Relaxed structures: Al0.25Ga0.75As0.75P0.25/Al0.9375Ga0.0625As on AlAs0.8125P0.1875(001)

Each layer is strained to the substrate's lattice, and an alloy is one quasirandom cell.

Bulk Al0.25Ga0.75As0.75P0.25, strained in its (001) plane (4 Al, 12 As, 12 Ga and 4 P atoms), relaxed in r2SCAN+rVV10:
32
Lattice="7.9592 0 0 0 7.9592 0 0 0 11.15" pbc="T T T"
Ga 0.043 0 0.74
Ga 0.008 3.98 0.69
Ga 3.971 3.98 0.708
Ga 3.933 0.001 0.756
P 1.975 0 2.116
As 5.981 0.001 2.113
As 1.975 3.978 2.116
As 5.984 3.979 2.115
Ga 1.946 1.945 3.483
Ga 6.017 1.981 3.531
Ga 1.946 6.013 3.483
Ga 6.017 5.978 3.531
P 0.018 1.973 4.876
As 3.966 1.974 4.875
P 0.018 5.983 4.879
As 3.966 5.986 4.879
Ga 0.042 0.002 6.229
Al 0.011 3.975 6.182
Al 3.934 0.003 6.309
Ga 3.972 3.977 6.262
P 1.972 0 7.641
As 1.97 3.982 7.644
As 5.991 3.982 7.641
As 5.985 7.956 7.639
Ga 1.982 1.948 9.011
Al 1.982 6.015 9.015
Ga 5.975 1.981 9.058
Al 5.976 5.978 9.064
As 0.014 1.975 10.455
As 3.963 1.974 10.454
As 0.015 5.985 10.454
As 3.963 5.988 10.454

A superlattice of the two layers (27 Al, 41 As, 21 Ga and 7 P atoms), relaxed in r2SCAN:
96
Lattice="7.9592 0 0 0 7.9592 0 0 0 33.8301" pbc="T T T"
Ga 0.046 0 0.703
Ga 3.933 0 0.741
Ga 3.981 3.979 0.707
Ga 7.958 3.98 0.667
P 1.97 -0.001 2.095
As 5.987 -0.001 2.094
As 1.97 3.979 2.096
As 5.99 3.979 2.113
Ga 1.942 1.945 3.468
Ga 6.021 1.977 3.521
Ga 1.942 6.013 3.47
Ga 6.021 5.981 3.522
P 0.019 1.972 4.871
As 3.965 1.971 4.863
P 0.019 5.984 4.874
As 3.965 5.988 4.866
Ga 0.043 0.001 6.229
Al 0.012 3.975 6.181
Al 3.934 0.003 6.3
Ga 3.97 3.977 6.25
As 1.972 3.982 7.642
As 5.988 3.983 7.638
P 1.975 7.957 7.639
As 5.982 7.955 7.637
Ga 1.983 1.945 9.011
Al 1.984 6.014 9.017
Ga 5.975 1.98 9.057
Al 5.975 5.978 9.066
As 0.016 1.974 10.457
As 3.963 1.972 10.46
As 0.017 5.986 10.456
As 3.963 5.989 10.461
Ga 0.014 3.98 11.845
Ga 0.043 0 11.898
Ga 3.932 0.001 11.922
Ga 3.968 3.98 11.866
P 1.972 0.001 13.284
As 5.982 0.002 13.281
As 1.977 3.978 13.282
As 5.985 3.978 13.263
Ga 1.944 1.945 14.658
Ga 6.018 1.991 14.691
Ga 1.944 6.014 14.657
Ga 6.018 5.968 14.689
P 0.009 1.983 16.053
As 3.972 1.983 16.053
P 0.009 5.976 16.052
As 3.972 5.976 16.052
Al 0 0 17.389
Al 0.011 3.98 17.377
Al 3.981 0 17.469
Al 3.968 3.98 17.455
As 5.99 3.98 18.832
As 1.969 0 18.853
As 5.992 0 18.852
As 1.968 3.98 18.853
Al 1.978 1.99 20.278
Al 5.981 1.994 20.27
Al 1.978 5.97 20.277
Al 5.981 5.966 20.27
As 3.982 1.991 21.69
As 7.956 1.991 21.713
As 3.981 5.968 21.689
As 7.958 5.968 21.712
Al 0 3.981 23.136
Al 3.979 3.981 23.121
Al -0.001 7.958 23.134
Al 3.98 7.958 23.12
As 1.993 0.001 24.554
As 5.966 0.005 24.552
As 1.993 3.979 24.554
As 5.966 3.975 24.552
Al 1.99 1.991 25.982
Al 5.968 1.99 25.984
Al 1.99 5.969 25.978
Ga 5.968 5.969 25.978
As 3.98 1.992 27.408
As 7.958 1.992 27.409
As 0.002 5.968 27.409
As 3.977 5.968 27.408
Al 3.981 0 28.828
Al 7.957 0 28.833
Al 3.986 3.979 28.835
Al 7.953 3.979 28.84
As 5.965 0 30.257
As 1.993 3.981 30.255
As 5.966 3.979 30.278
As 1.993 7.958 30.254
Al 1.996 1.99 31.679
Al 5.963 1.978 31.695
Al 1.996 5.969 31.681
Al 5.963 5.981 31.695
As 0.008 1.98 33.093
As 3.972 1.98 33.122
As 0.007 5.979 33.093
As 3.972 5.978 33.123
